Relaxed structures: amorphous SiO2/HfO2 with an oxide layer of 75% Ga and 25% Ce

Each slab has the added oxide between SiO2 below and HfO2 above. Learned potentials melted, quenched and relaxed it. DFT then relaxed only its middle, for up to 12 steps.

A slab (Ce2Ga6Hf24O109Si24), relaxed in r2SCAN:
165
Lattice="10.5 0 0 0 10.5 0 0 0 29" pbc="T T F"
O 2.688 8.373 5.33
O 8.114 7.74 5.427
O 5.634 8.903 5.369
O 8.917 5.226 5.662
O 0.233 7.231 5.651
O 9.83 2.774 5.874
O 2.514 5.866 5.999
Si 4.132 8.754 6.031
O 1.936 1.716 6.15
O 7.098 3.295 6.078
Si 9.237 6.753 6.09
Si 1.753 7.309 6.177
Si 7.04 8.724 6.173
O 4.581 2.198 6.339
O 4.945 4.82 6.32
Si 8.638 3.799 6.375
O 7.721 10.191 6.393
O 3.812 10.216 6.639
O 10.269 0.332 6.746
Si 0.407 1.832 6.701
Si 5.612 3.394 6.743
Si 3.354 1.25 6.851
Si 3.883 5.871 6.895
O 4.424 7.41 6.919
Si 8.854 0.055 7.505
O 9.16 6.843 7.712
O 6.888 8.104 7.695
O 1.863 7.658 7.796
O 8.757 3.938 8.002
O 0.353 2.418 8.24
O 5.71 3.415 8.348
O 3.043 1.366 8.419
O 8.46 1.379 8.355
O 3.432 5.638 8.45
O 9.001 9.326 8.55
Si 8.254 7.881 8.567
Si 9.342 2.672 8.833
Si 2.546 6.866 9.075
O 3.765 7.773 9.7
Si 3.137 2.003 9.937
Si 5.752 3.271 9.931
O 7.78 7.072 9.893
O 4.131 3.291 10.242
O 1.414 6.866 10.221
O 6.143 1.715 10.43
O 9.079 2.775 10.41
O 6.751 4.464 10.459
O 1.709 2.379 10.6
O 3.703 0.852 10.913
Si 7.767 5.755 10.876
O 9.363 5.393 11.03
O 5.287 9.448 11.068
Si 4.178 8.214 11.203
Si 5.249 0.561 11.252
O 0.158 9.049 11.281
Si 1.274 7.899 11.502
O 8.993 0.462 11.751
Si 9.002 2.051 11.846
O 1.239 4.622 11.838
O 2.7 8.571 11.866
Si 1.356 3.047 12.026
O 4.787 7.06 12.126
Si 10.434 5.509 12.255
O 7.329 6.155 12.344
Si 9.926 9.831 12.512
O 10.397 2.488 12.556
O 0.584 6.946 12.627
O 5.652 0.844 12.798
O 7.805 2.528 12.895
O 2.293 2.644 13.297
O 8.887 8.943 13.354
O 0.586 10.43 13.463
O 9.779 4.903 13.595
Hf 5.994 6.637 13.674
Si 6.579 1.744 13.758
Ga 1.259 1.343 14.3
O 6.115 8.436 14.357
O 5.695 2.844 14.547
Ga 7.638 9.448 14.544
O 7.353 0.778 14.814
O 4.436 5.853 14.861
Ce 9.076 3.662 15.087
O 7.352 5.633 15.053
Ce 3.614 3.653 15.151
O 0.097 2.238 15.413
O 2.727 1.285 15.488
O 3.115 8.819 15.464
O 2.081 4.857 15.689
Ga 8.499 6.71 15.949
Ga 3.88 7.253 15.905
Ga 3.787 10.373 16.033
O 8.14 8.523 16.102
O 9.804 5.398 16.259
O 5.364 0.031 17.096
O 5.181 7.417 17.239
O 3.22 3.063 17.332
O 8.349 3.148 17.338
Hf 1.086 5.486 17.351
O 2.631 7.008 17.426
O 0.076 7.358 17.428
O 0.312 10.495 17.486
O 5.802 3.694 17.594
O 7.851 0.068 17.691
O 0.621 3.536 17.73
O 7.701 6.734 17.742
Hf 6.737 8.776 17.727
O 2.813 10.43 17.691
Hf 1.524 1.749 17.784
Hf 6.82 1.817 17.818
Hf 1.377 8.826 17.942
Ga 6.737 5.175 18.193
Hf 9.376 0.04 19.04
Hf 9.5 3.505 19.041
Hf 4.152 3.598 19.022
Hf 4.036 7.031 19.024
Hf 4.208 0.043 19.136
Hf 9.334 7.047 19.096
O 5.311 1.737 19.189
O 10.47 5.401 19.165
O 0.031 1.714 19.279
O 5.264 5.45 19.267
O 5.291 8.848 19.27
O 2.781 5.212 19.378
O 7.963 8.713 19.43
O 0.003 8.81 19.428
O 2.73 1.78 19.498
O 7.982 1.831 19.51
O 8.014 5.052 19.537
O 2.704 8.681 19.518
O 3.879 3.503 21.167
O 9.13 3.495 21.169
O 3.885 6.995 21.167
O 9.134 6.998 21.166
O 3.884 10.493 21.169
O 9.133 10.495 21.168
O 1.354 3.496 21.364
O 6.604 3.497 21.363
O 1.36 6.998 21.358
O 6.609 6.998 21.366
O 1.357 10.497 21.364
O 6.608 10.495 21.36
Hf 2.47 1.747 21.653
Hf 7.722 1.747 21.653
Hf 2.473 5.247 21.651
Hf 7.721 5.247 21.652
Hf 2.477 8.748 21.652
Hf 7.726 8.747 21.654
Hf 10.391 6.996 22.748
Hf 5.134 3.497 22.75
Hf 10.384 3.495 22.753
Hf 5.138 6.996 22.752
Hf 5.141 10.495 22.751
Hf 10.388 10.494 22.752
O 9.093 1.747 23.125
O 3.844 1.752 23.122
O 3.841 5.25 23.127
O 9.094 5.25 23.123
O 3.849 8.746 23.127
O 9.1 8.748 23.126
O 1.034 1.745 23.18
O 6.284 1.745 23.176
O 1.035 5.247 23.174
O 6.283 5.245 23.177
O 1.041 8.745 23.175
O 6.29 8.748 23.178

A slab (Ce2Ga6Hf24O109Si24), relaxed in r2SCAN:
165
Lattice="10.5 0 0 0 10.5 0 0 0 29" pbc="T T F"
O 8.064 9.692 5.22
O 6.904 7.275 5.462
O 8.141 2.042 5.662
O 1.685 6.778 5.731
O 9.667 7.594 5.736
O 1.143 9.414 5.725
O 4.306 6.373 5.858
Si 8.178 8.204 5.926
O 1.596 1.596 6.039
O 2.412 4.269 6.099
Si 8.206 0.493 6.215
Si 0.683 7.931 6.259
O 10.346 3.455 6.414
Si 2.838 5.842 6.385
Si 5.647 7.048 6.514
Si 0.858 0.258 6.607
O 9.749 0.4 6.729
Si 1.409 3.101 6.672
Si 8.802 3.103 6.738
O 8.108 4.556 6.913
O 5.395 8.51 7.243
O 6.993 0.261 7.31
O 7.948 8.412 7.546
O 6.148 6.028 7.662
O 0.767 7.976 7.89
O 2.857 6.079 7.979
Si 6.639 9.309 7.979
O 8.52 2.298 8.135
O 1.36 10.481 8.13
Si 7.375 5.182 8.23
O 1.627 2.932 8.259
Si 0.899 9.18 8.98
O 8.592 5.863 9.083
O 6.852 3.969 9.164
Si 3.304 5.8 9.524
O 6.254 9.478 9.501
Si 7.81 2.558 9.567
O 10 9.604 9.726
Si 1.607 3.473 9.829
O 3.024 4.267 9.892
O 0.316 4.506 9.917
O 6.586 1.572 10
O 4.781 6.256 10.055
O 2.045 9.085 10.083
O 9.098 1.709 10.34
Si 9.43 5.241 10.316
O 2.312 6.625 10.508
Si 6.538 0.094 10.643
Si 9.387 0.193 10.796
O 8.52 3.998 11.002
O 1.655 2.547 11.206
Si 2.264 8.027 11.248
O 7.941 10.147 11.319
O 9.507 6.479 11.351
Si 5.304 6.358 11.605
O 5.315 10.461 11.682
O 6.64 5.52 11.845
O 5.735 7.869 12.006
O 10.408 0.177 12.062
Si 7.399 4.159 12.22
O 3.334 8.732 12.215
O 0.994 7.909 12.254
O 6.361 2.965 12.489
O 4.059 5.914 12.539
Si 4.889 9.139 12.5
Si 10.339 6.811 12.7
Si 1.82 2.525 12.877
O 0.469 5.443 13.176
O 2.854 3.698 13.337
O 2.409 1.062 13.534
O 0.4 2.69 13.634
O 8.191 4.181 13.639
Ce 0.758 9.823 13.707
Si 3.577 5.057 13.838
O 9.677 7.712 13.876
Ga 10.027 4.199 14.121
O 4.987 9.543 14.057
Hf 6.355 2.791 14.497
O 5.013 4.584 14.509
O 7.568 1.281 14.653
O 2.758 5.995 14.856
Hf 3.776 0.193 15.027
O 7.129 6.879 14.965
O 2.399 9.032 15.085
O 4.79 1.851 15.183
O 10.449 0.039 15.503
Ga 6.125 5.584 15.577
O 9.715 5.135 15.683
Hf 8.863 7.229 15.779
Ga 2.11 7.306 15.924
Hf 8.55 0.626 16.161
O 6.946 3.986 16.257
O 8.447 9.076 16.405
O 0.367 7.742 16.462
O 9.494 2.419 16.665
Ga 8.721 4.219 16.932
O 4.476 10.325 16.92
O 5.099 6.142 16.973
Ga 0.268 9.481 17.065
O 8.33 6.198 17.602
O 7.271 1.068 17.683
O 2.736 7.125 17.659
O 1.812 10.132 17.745
Ce 4.837 8.305 17.921
O 1.569 3.084 18.111
O 9.704 0.118 18.151
Hf 5.321 1.16 18.259
O 4.629 3.113 18.282
Hf 10.345 2.123 18.529
Hf 5.265 4.984 18.567
O 9.036 3.812 18.761
O 6.028 9.782 19.025
O 6.062 6.982 19.224
O 3.695 1.127 19.517
Hf 7.961 6.644 19.5
Hf 7.974 10.417 19.458
Hf 2.795 3.045 19.555
O 3.652 5.116 19.63
Hf 2.17 6.701 19.593
Hf 2.307 10.099 19.613
O 3.646 8.498 19.651
O 8.461 8.482 19.653
Ga 7.772 3.011 19.894
O 6.76 4.692 19.921
O 6.434 1.627 20.038
O 9.012 1.591 20.04
O 1.222 1.459 20.067
O 1.07 5.142 20.085
O 1.093 8.404 20.066
O 2.338 3.217 21.715
O 7.594 3.214 21.723
O 2.343 6.713 21.715
O 7.594 6.707 21.72
O 2.338 10.21 21.714
O 7.588 10.217 21.722
O 5.064 3.213 21.908
O 10.315 3.217 21.919
O 5.066 6.713 21.916
O 10.315 6.717 21.912
O 5.062 10.216 21.917
O 10.308 10.213 21.906
Hf 0.924 1.463 22.195
Hf 6.179 1.466 22.206
Hf 0.929 4.967 22.2
Hf 6.181 4.962 22.203
Hf 0.928 8.467 22.196
Hf 6.177 8.465 22.203
Hf 3.591 3.213 23.299
Hf 8.842 3.214 23.309
Hf 3.591 6.712 23.302
Hf 8.844 6.714 23.304
Hf 3.588 10.213 23.301
Hf 8.842 10.213 23.303
O 2.292 1.463 23.667
O 4.733 1.468 23.727
O 7.545 1.468 23.682
O 9.987 1.459 23.723
O 2.293 4.969 23.677
O 4.735 4.959 23.722
O 7.545 4.963 23.681
O 9.989 4.969 23.728
O 2.295 8.465 23.672
O 4.736 8.463 23.727
O 7.547 8.463 23.673
O 9.989 8.466 23.724

A slab (Ce2Ga6Hf24O109Si24), relaxed in r2SCAN:
165
Lattice="10.5 0 0 0 10.5 0 0 0 29" pbc="T T F"
O 3.106 8.949 5.347
O 0.48 10.253 5.376
O 5.95 8.423 5.499
O 4.925 0.256 5.828
O 8.492 9.428 5.935
Si 4.584 9.181 6.025
O 8.967 1.576 6.077
Si 1.683 9.349 6.071
O 7.892 6.78 6.174
Si 9.61 0.079 6.255
Si 7.364 8.308 6.343
O 0.907 7.991 6.464
O 6.48 2.259 6.591
O 8.209 4.13 6.767
O 10.202 5.732 6.886
Si 5.309 1.259 7.032
Si 8.014 2.541 6.999
Si 8.597 5.654 7.117
O 3.987 2.076 7.401
O 2.145 10.183 7.382
Si 0.682 6.831 7.542
O 4.511 8.769 7.619
O 10.131 0.107 7.812
O 2.105 6.207 7.914
O 7.072 8.589 7.926
O 5.833 0.377 8.295
Si 1.116 0.447 8.376
O 1.533 2.036 8.361
O 8.243 2.182 8.571
Si 3.064 2.583 8.599
Si 5.747 9.278 8.565
O 3.358 4.165 8.666
O 8.265 6.064 8.667
O 0.012 7.313 8.947
Si 2.675 5.5 9.234
O 3.814 6.552 9.741
Si 9.147 6.913 9.801
O 1.303 10.311 9.833
O 3.484 1.885 10.002
Si 7.965 1.867 10.091
O 5.324 8.801 10.052
O 6.368 2.163 10.349
O 8.56 8.26 10.415
O 1.693 5.259 10.484
O 8.446 0.47 10.649
Si 4.245 7.769 10.71
O 8.796 3.033 10.903
O 9.391 6.019 11.19
O 2.906 8.619 11.172
Si 1.808 9.805 11.263
O 5.54 4.417 11.464
Si 3.119 1.985 11.563
Ga 9.075 9.552 11.568
Si 5.872 2.838 11.719
O 2.003 3.116 11.836
Si 1.926 4.727 12.007
O 4.975 7.02 11.954
O 2.453 0.593 12.086
O 0.478 9.62 12.177
O 4.508 2.204 12.34
Si 8.647 2.879 12.497
Si 4.883 5.498 12.493
O 3.309 5.188 12.688
O 7.067 2.566 12.78
Si 9.656 5.688 12.75
O 0.73 5.324 12.904
O 9.761 1.936 13.135
O 8.871 4.331 13.215
O 8.681 9.554 13.325
Hf 0.773 0.707 13.939
O 5.728 5.273 13.881
O 6.533 8.021 13.939
O 9.084 6.672 13.952
Si 7.532 9.213 14.388
O 1.564 2.492 14.492
Ga 7.107 6.423 14.476
O 6.727 0.086 14.679
O 2.449 0.174 15.023
O 5.165 2.156 15.189
O 7.581 2.681 15.377
O 10.156 0.987 15.485
Ce 9.894 3.095 15.48
Ga 5.878 3.986 15.545
Si 6.575 1.404 15.578
O 0.787 8.312 15.637
O 8.159 8.628 15.806
Hf 3.12 2.25 15.861
O 7.317 5.306 15.907
O 4.003 4.207 16.029
O 0.104 5.163 15.956
Hf 9.766 7.245 16.002
Ga 2.023 9.474 16.332
O 6.699 0.949 17.135
O 1.835 3.066 17.253
O 3.856 1.158 17.433
O 5.962 3.676 17.553
O 3.002 8.545 17.561
O 1.589 0.242 17.686
O 9.306 3.551 17.681
O 9.307 6.162 17.784
O 9.551 8.658 17.785
O 2.335 5.846 17.896
O 9.312 0.699 18.042
Hf 0.62 4.712 18.048
Hf 4.159 4.882 18.004
O 5.804 6.167 17.961
Hf 7.745 9.848 17.998
Hf 7.58 4.853 18.103
O 5.787 9.183 18.096
Ga 4.075 9.868 18.371
Ga 0.213 9.983 18.576
Hf 2.249 1.847 19.061
Ce 5.76 2.008 19.132
O 3.825 3.285 19.175
Hf 9.317 2.167 19.393
O 0.63 3.197 19.438
Hf 2.436 7.346 19.381
O 7.585 3.296 19.489
Hf 9.421 7.343 19.454
Hf 5.809 7.527 19.452
O 7.691 8.462 19.52
O 0.724 8.462 19.588
O 7.489 0.642 19.749
O 3.915 0.65 19.811
O 0.512 5.906 19.776
O 4.074 5.987 19.826
O 7.652 5.958 19.813
O 4.038 8.505 19.816
O 0.545 0.754 19.92
O 2.305 1.842 21.488
O 5.806 1.841 21.491
O 9.306 1.842 21.491
O 2.307 7.093 21.497
O 5.806 7.089 21.494
O 9.309 7.093 21.494
O 2.309 4.566 21.686
O 5.808 4.563 21.688
O 9.309 4.566 21.691
O 2.309 9.814 21.689
O 5.809 9.813 21.686
O 9.307 9.814 21.688
Hf 0.557 0.429 21.972
Hf 4.06 0.427 21.971
Hf 7.559 0.429 21.974
Hf 0.559 5.681 21.979
Hf 4.059 5.68 21.977
Hf 7.559 5.678 21.976
Hf 2.308 3.091 23.074
Hf 5.808 3.091 23.077
Hf 9.308 3.091 23.077
Hf 2.307 8.343 23.082
Hf 5.808 8.342 23.078
Hf 9.307 8.342 23.078
O 0.558 1.796 23.444
O 4.058 1.795 23.442
O 7.559 1.795 23.448
O 4.06 7.046 23.45
O 7.559 7.046 23.447
O 0.561 4.236 23.501
O 4.058 4.237 23.502
O 7.557 4.236 23.503
O 0.557 7.047 23.453
O 0.557 9.49 23.501
O 4.059 9.488 23.502
O 7.556 9.487 23.502

A slab (Ce2Ga6Hf24O109Si24), relaxed in r2SCAN:
165
Lattice="10.5 0 0 0 10.5 0 0 0 29" pbc="T T F"
O 5.563 3.87 5.316
O 8.309 4.967 5.33
O 2.836 3.386 5.55
O 0.028 6.51 5.59
O 0.514 9.245 5.706
O 0.252 3.848 5.814
O 1.137 1.319 6.008
Si 7.028 4.199 6.018
Si 9.777 5.136 6.052
O 6.629 0.207 6.21
O 9.182 0.542 6.229
O 7.637 2.713 6.226
Si 4.324 3.213 6.192
O 4.456 1.588 6.321
Si 1.472 2.885 6.287
Si 0.607 7.782 6.42
O 4.326 9.26 6.37
Si 0.201 0.11 6.541
Si 7.81 1.194 6.726
O 2.194 7.564 6.738
Si 5.103 0.162 6.762
O 6.644 5.121 7.313
Si 3.623 8.075 7.309
O 4.559 6.758 7.522
O 4.365 4.037 7.615
O 9.522 5.233 7.639
O 10.154 7.907 7.743
O 1.792 2.909 7.878
Si 5.218 5.362 8.081
O 0.399 10.289 8.162
O 7.838 1.337 8.328
O 5.194 0.178 8.37
O 3.38 8.829 8.734
Si 10.381 8.952 8.975
Si 9.079 5.183 9.181
O 2.847 0.875 9.427
Si 2.113 2.356 9.417
Si 3.997 10.219 9.362
O 8.616 3.671 9.541
Si 7.749 2.284 9.621
O 7.873 6.236 9.576
O 5.401 5.389 9.717
O 8.991 9.353 9.69
O 6.205 2.638 9.818
O 10.368 5.668 10.015
O 0.889 8.164 9.978
O 3.106 3.417 10.095
O 0.822 2.295 10.476
Ga 4.817 3.493 10.482
Si 6.612 6.268 10.569
O 8.403 1.329 10.737
O 4.779 10.002 10.757
Si 0.545 6.855 10.895
O 6 7.706 10.89
Si 8.786 10.279 11.026
O 1.895 6.186 11.555
Si 5.896 9.178 11.611
O 7.416 9.714 11.731
O 10.225 10.231 11.747
O 6.92 5.451 11.909
Si 0.542 2.523 12.076
O 10.042 7.307 12.062
O 4.988 3.712 12.24
O 0.683 4.078 12.489
O 1.675 1.604 12.928
O 9.706 2.064 12.858
Si 6.303 4.307 12.9
Si 1.714 5.267 12.883
Ga 1.023 10.248 13.018
O 7.416 3.186 13.077
O 5.267 9.216 13.11
O 2.532 9.269 13.057
O 3.918 7.052 13.55
O 2.944 4.404 13.563
Ga 10.332 7.614 13.813
Si 3.847 8.642 13.76
Si 8.475 2.292 13.898
O 1.176 6.276 14.068
Ga 2.753 2.538 14.223
O 10.455 9.433 14.344
O 7.831 0.88 14.393
O 5.972 4.991 14.351
Ga 4.22 5.564 14.492
O 4.182 1.596 14.733
O 8.82 7.276 14.744
O 8.958 3.217 15.131
O 4.027 9.083 15.328
Ce 8.339 5.449 15.592
Hf 8.922 10.078 15.625
Hf 5.516 0.408 15.66
O 1.756 2.929 15.705
O 10.37 5.106 15.981
Ga 1.532 5.982 16.032
O 3.363 5.487 16.067
O 6.987 9.509 16.132
O 9.806 1.1 16.426
O 1.542 7.785 16.422
O 6.217 1.935 16.679
Hf 10.486 2.98 16.757
Hf 3.432 8.642 17.315
O 7.937 6.442 17.397
O 9.127 8.971 17.353
O 4.759 10.275 17.427
Ce 3.266 3.514 17.608
O 1.976 10.053 17.622
O 1.571 4.859 17.697
O 8.793 3.899 17.793
O 5.392 4.469 17.786
O 5.156 7.527 17.947
Hf 7.126 8.383 18.005
Hf 6.921 3.147 18.091
Hf 0.464 8.655 18.101
O 1.166 2.3 18.28
O 2.382 7.609 18.778
O 3.685 1.931 18.953
O 10.308 7.006 19.011
Hf 5.263 0.527 19.315
Hf 1.899 0.704 19.294
Hf 8.774 5.649 19.258
Hf 5.438 5.917 19.273
Hf 1.583 5.899 19.407
O 6.638 1.929 19.483
O 6.761 9.666 19.47
O 3.51 4.959 19.624
O 7.163 7.064 19.593
O 7.007 4.577 19.736
O 0.343 9.883 19.668
O 3.534 9.941 19.795
O 10.473 4.65 19.862
O 1.762 0.555 21.413
O 5.267 0.553 21.412
O 8.765 0.557 21.413
O 1.771 5.806 21.427
O 5.27 5.805 21.427
O 8.773 5.81 21.433
O 1.766 3.279 21.618
O 5.269 3.278 21.615
O 8.769 3.282 21.621
O 1.771 8.526 21.61
O 5.269 8.524 21.611
O 8.77 8.528 21.619
Hf 0.019 4.396 21.914
Hf 3.519 4.394 21.907
Hf 7.019 4.396 21.912
Hf 0.021 9.644 21.895
Hf 3.52 9.642 21.893
Hf 7.018 9.641 21.897
Hf 1.766 1.804 23.001
Hf 5.267 1.804 23
Hf 8.766 1.804 23.002
Hf 1.772 7.059 23.008
Hf 5.27 7.057 23.009
Hf 8.772 7.061 23.015
O 0.014 0.509 23.37
O 3.517 0.511 23.364
O 7.016 0.509 23.369
O 0.017 2.95 23.436
O 3.517 2.951 23.43
O 7.016 2.951 23.434
O 0.027 5.763 23.39
O 3.522 5.762 23.381
O 7.02 5.762 23.387
O 0.024 8.207 23.429
O 3.52 8.207 23.429
O 7.018 8.205 23.43

A slab (Ce2Ga6Hf24O109Si24), relaxed in r2SCAN:
165
Lattice="10.5 0 0 0 10.5 0 0 0 29" pbc="T T F"
O 8.124 0.929 5.383
O 7.974 6.078 5.527
O 9.106 3.44 5.584
O 7.489 8.835 5.6
O 5.513 0.102 5.696
O 0.269 1.223 5.655
Si 9.298 1.867 6.021
Si 7.098 10.354 6.045
O 2.879 0.58 6.195
O 4.642 2.486 6.288
Si 8.251 4.642 6.306
O 5.643 7.14 6.32
Si 7.268 7.373 6.281
O 6.774 4.021 6.505
O 4.247 4.987 6.542
O 1.047 9.253 6.46
Si 1.318 0.357 6.576
Si 4.408 0.924 6.58
O 2.831 7.26 6.639
Si 5.257 3.793 6.974
Si 4.265 6.544 6.963
Si 1.547 7.996 7.366
O 9.171 1.807 7.641
O 0.276 7.023 7.649
O 7.22 0.104 7.657
O 9.016 5.047 7.695
O 8.074 7.434 7.714
O 1.049 0.831 8.113
O 4.71 0.629 8.17
Si 9.333 6.546 8.269
O 5.75 8.758 8.473
O 5.366 3.629 8.587
O 4.401 6.579 8.585
Si 6.03 10.327 8.71
Si 10.263 1.562 8.794
O 2.059 8.61 8.774
O 2.837 3.448 9.147
O 0.318 2.914 9.536
Si 5.3 7.563 9.472
Si 4.336 3.499 9.813
O 9.199 6.628 9.88
O 9.48 0.778 10.013
Si 1.541 3.804 10.12
O 6.045 0.235 10.23
O 1.274 5.391 10.196
Si 2.746 8.901 10.201
O 6.561 6.982 10.262
O 8.289 9.011 10.311
O 3.235 10.432 10.387
O 4.213 8.146 10.543
Si 8.06 7.45 10.73
O 4.458 2.179 10.758
Si 4.602 0.614 10.933
O 4.564 4.675 10.886
Si 8.883 10.269 11.144
O 1.828 8.366 11.379
Ga 1.346 6.578 11.593
O 1.958 3.423 11.727
O 10.125 9.781 12.074
O 7.768 0.193 12.248
Ga 3.457 4.556 12.302
O 8.146 7.286 12.303
O 4.986 0.019 12.409
O 2.978 6.271 12.495
O 1.947 0.453 12.997
O 6.343 2.163 12.971
O 0.222 6.578 12.951
Si 6.439 0.569 13.118
Ce 4.155 8.073 13.162
Si 0.518 10.275 13.338
Hf 1.651 2.384 13.646
O 3.742 3.544 13.817
Hf 9.341 7.498 13.896
O 10.379 1.13 14.007
Ga 5.654 3.319 14.102
O 0.111 3.547 14.284
O 6.284 7.709 14.299
O 0.301 9.063 14.418
O 6.452 4.897 14.483
O 2.949 8.578 14.531
O 6.291 10.347 14.539
O 4.309 6.347 14.772
Si 5.913 6.288 15.057
O 7.88 1.993 15.348
O 9.438 6.206 15.317
O 2.095 2.286 15.546
O 8.518 8.807 15.547
Ga 0.134 4.916 15.551
Hf 9.798 2.117 15.737
O 5.242 2.452 15.736
O 1.933 5.123 15.879
Hf 6.593 9.011 16.06
Hf 3.425 3.601 16.247
Ga 10.147 9.379 16.22
Ce 2.828 7.154 16.343
Si 6.675 1.929 16.434
O 6.422 6.791 16.53
O 10.065 0.548 16.858
O 4.441 8.578 16.948
O 10.23 3.695 16.969
O 6.693 0.42 17.14
O 4.095 5.383 17.14
O 0.796 8.415 17.242
O 7.007 3.142 17.404
O 3.585 3.123 18.122
O 7.244 8.476 18.078
Si 6.678 6.899 18.215
O 3.734 0.297 18.455
O 7.465 5.589 18.593
O 0.295 6.061 18.572
O 2.709 7.136 18.685
Hf 0.397 4.061 18.918
Hf 3.99 8.89 18.962
O 0.998 2.091 19.093
O 5.267 7.009 19.052
Hf 0.729 7.84 19.144
Hf 7.311 0.032 19.19
O 8.551 1.642 19.195
Hf 7.332 3.583 19.245
Hf 3.922 5.346 19.157
Ga 10.256 0.894 19.525
O 6.002 1.714 19.485
Hf 4.061 1.786 19.551
O 9.373 9.673 19.661
O 5.45 4.218 19.848
O 2.208 4.48 19.83
O 2.106 9.236 19.849
O 9.2 4.081 19.866
O 5.642 9.584 19.886
O 3.879 0.451 21.449
O 0.379 0.444 21.453
O 7.379 0.451 21.451
O 0.383 5.693 21.456
O 3.88 5.702 21.454
O 7.379 5.703 21.457
O 0.381 3.168 21.647
O 3.88 3.176 21.65
O 7.383 3.177 21.645
O 0.38 8.418 21.638
O 7.379 8.425 21.65
O 3.881 8.424 21.652
Hf 2.13 4.289 21.939
Hf 5.631 4.293 21.935
Hf 9.134 4.291 21.938
Hf 2.129 9.538 21.931
Hf 5.63 9.541 21.937
Hf 9.131 9.54 21.932
Hf 0.38 1.7 23.038
Hf 3.879 1.703 23.035
Hf 7.38 1.707 23.034
Hf 0.38 6.955 23.036
Hf 3.879 6.953 23.041
Hf 7.379 6.956 23.041
O 2.129 0.408 23.403
O 5.627 0.413 23.406
O 9.129 0.41 23.405
O 2.133 5.66 23.411
O 5.628 5.662 23.409
O 9.13 5.662 23.41
O 2.128 2.85 23.467
O 5.633 2.853 23.459
O 9.13 2.852 23.464
O 2.125 8.102 23.462
O 5.63 8.104 23.468
O 9.134 8.105 23.461
